Relaxed structures: F-43m CdS(110) on Pnma LaYO3(100)

2 cells of CdS(110) on 1 of LaYO3(100), with [001] along [001]; the film is strained by +2.4% and +0.1% in the plane and −1.1% along its normal. The learned potential PET-MAD placed the film on the substrate, for up to three pairs of terminations. DFT then relaxed up to 6 Å on each side of the interface, with the rest of the substrate held and the rest of the film rigid, and the same atoms of each slab alone.

The interface (22 Cd, 12 La, 36 O, 22 S and 12 Y atoms), relaxed in r2SCAN+rVV10:
104
Lattice="5.8676 0 0 0 8.4871 0 0 0 53.76" pbc="T T F"
O 5.118 0.135 7.27
O 5.119 4.106 7.272
O 2.282 2.12 7.737
La 5.817 6.365 7.921
Y 3.102 0.098 8.131
Y 3.101 4.144 8.132
La 0.062 2.122 8.224
O 3.574 6.364 8.342
O 1.266 4.877 9.294
O 1.265 7.856 9.291
O 4.008 0.545 10.003
O 4.009 3.692 10.003
O 0.772 2.121 10.681
La 2.799 6.365 10.767
Y 0.029 0.01 11.085
Y 0.031 4.232 11.086
La 3.021 2.121 11.446
O 5.147 6.366 11.386
O 1.808 4.83 12.289
O 1.808 7.901 12.289
O 4.741 0.587 12.97
O 4.741 3.657 12.97
O 2.17 2.122 13.785
La 0.093 6.365 13.846
Y 2.934 0 14.149
Y 2.934 4.244 14.149
La 5.774 2.122 14.451
O 3.697 6.365 14.512
O 1.126 4.83 15.327
O 1.126 7.901 15.327
O 4.06 0.587 16.008
O 4.06 3.657 16.008
O 0.764 2.122 16.822
La 2.841 6.365 16.884
Y 0 0 17.186
Y 0 4.244 17.186
La 3.027 2.122 17.488
O 5.104 6.365 17.55
O 1.808 4.83 18.364
O 1.808 7.901 18.364
O 4.741 0.587 19.045
O 4.741 3.657 19.045
O 2.21 2.122 19.969
La 0.04 6.366 20.077
Y 2.937 4.246 20.172
Y 2.937 8.483 20.173
La 5.752 2.12 20.548
O 3.596 6.364 20.516
O 1.156 4.733 21.425
O 1.151 8.002 21.419
O 4.162 0.562 22.026
O 4.16 3.683 22.03
O 0.608 2.121 22.898
La 2.938 6.357 22.886
O 5.239 6.366 22.914
La 2.859 2.118 23.222
Y 0.068 4.313 23.281
Y 0.068 8.417 23.278
O 2.108 4.441 24.145
O 2.108 8.268 24.141
S 4.478 2.087 25.755
S 4.605 6.328 25.907
Cd 3.051 4.322 26.103
Cd 3.056 8.347 26.096
Cd 0.021 2.074 27.882
S 1.465 4.177 28.029
Cd 0.069 6.319 28.025
S 1.468 8.46 28.025
S 4.443 2.067 29.995
Cd 3.01 4.169 30.051
S 4.397 6.311 30.05
Cd 3.009 8.451 30.05
Cd 0.057 2.061 32.076
S 1.479 4.183 32.075
Cd 0.057 6.305 32.076
S 1.479 8.427 32.075
S 4.413 2.061 34.124
Cd 2.991 4.183 34.125
S 4.413 6.305 34.124
Cd 2.991 8.427 34.125
Cd 0.057 2.061 36.174
S 1.479 4.183 36.172
Cd 0.057 6.305 36.174
S 1.479 8.427 36.172
S 4.413 2.061 38.221
Cd 2.991 4.183 38.222
S 4.413 6.305 38.221
Cd 2.991 8.427 38.222
Cd 0.057 2.061 40.271
S 1.479 4.183 40.27
Cd 0.057 6.305 40.271
S 1.479 8.427 40.27
S 4.452 2.074 42.345
Cd 3.033 4.195 42.262
S 4.452 6.317 42.345
Cd 3.033 8.439 42.262
S 1.503 4.207 44.313
S 1.503 8.451 44.313
Cd 0.092 2.086 44.462
Cd 0.092 6.329 44.462
Cd 3.432 4.212 45.903
Cd 3.432 8.455 45.903
S 4.532 2.089 46.524
S 4.532 6.332 46.524

The strained slab of F-43m CdS(110) alone (22 Cd and 22 S atoms), relaxed in r2SCAN+rVV10:
44
Lattice="5.8676 0 0 0 8.4871 0 0 0 34.56" pbc="T T F"
S 4.517 2.052 6.931
S 4.517 6.296 6.93
Cd 3.419 4.175 7.55
Cd 3.419 8.418 7.55
Cd 0.082 2.048 8.992
Cd 0.081 6.292 8.993
S 1.491 4.17 9.141
S 1.492 8.413 9.141
S 4.443 2.037 11.109
S 4.443 6.281 11.109
Cd 3.024 4.158 11.19
Cd 3.024 8.402 11.19
Cd 0.047 2.025 13.182
S 1.469 4.147 13.181
Cd 0.047 6.268 13.182
S 1.469 8.39 13.181
S 4.403 2.025 15.23
Cd 2.981 4.147 15.231
S 4.403 6.269 15.23
Cd 2.981 8.39 15.231
Cd 0.047 2.025 17.28
S 1.469 4.147 17.279
Cd 0.047 6.268 17.28
S 1.469 8.39 17.279
S 4.403 2.025 19.327
Cd 2.981 4.147 19.328
S 4.403 6.269 19.327
Cd 2.981 8.39 19.328
Cd 0.047 2.025 21.377
S 1.469 4.147 21.376
Cd 0.047 6.268 21.377
S 1.469 8.39 21.376
Cd 3.023 4.159 23.368
Cd 3.023 8.402 23.368
S 4.442 2.037 23.451
S 4.442 6.281 23.451
S 1.492 4.171 25.419
S 1.492 8.415 25.419
Cd 0.082 2.049 25.568
Cd 0.082 6.293 25.568
Cd 3.422 4.175 27.009
Cd 3.422 8.419 27.009
S 4.522 2.052 27.63
S 4.522 6.296 27.63
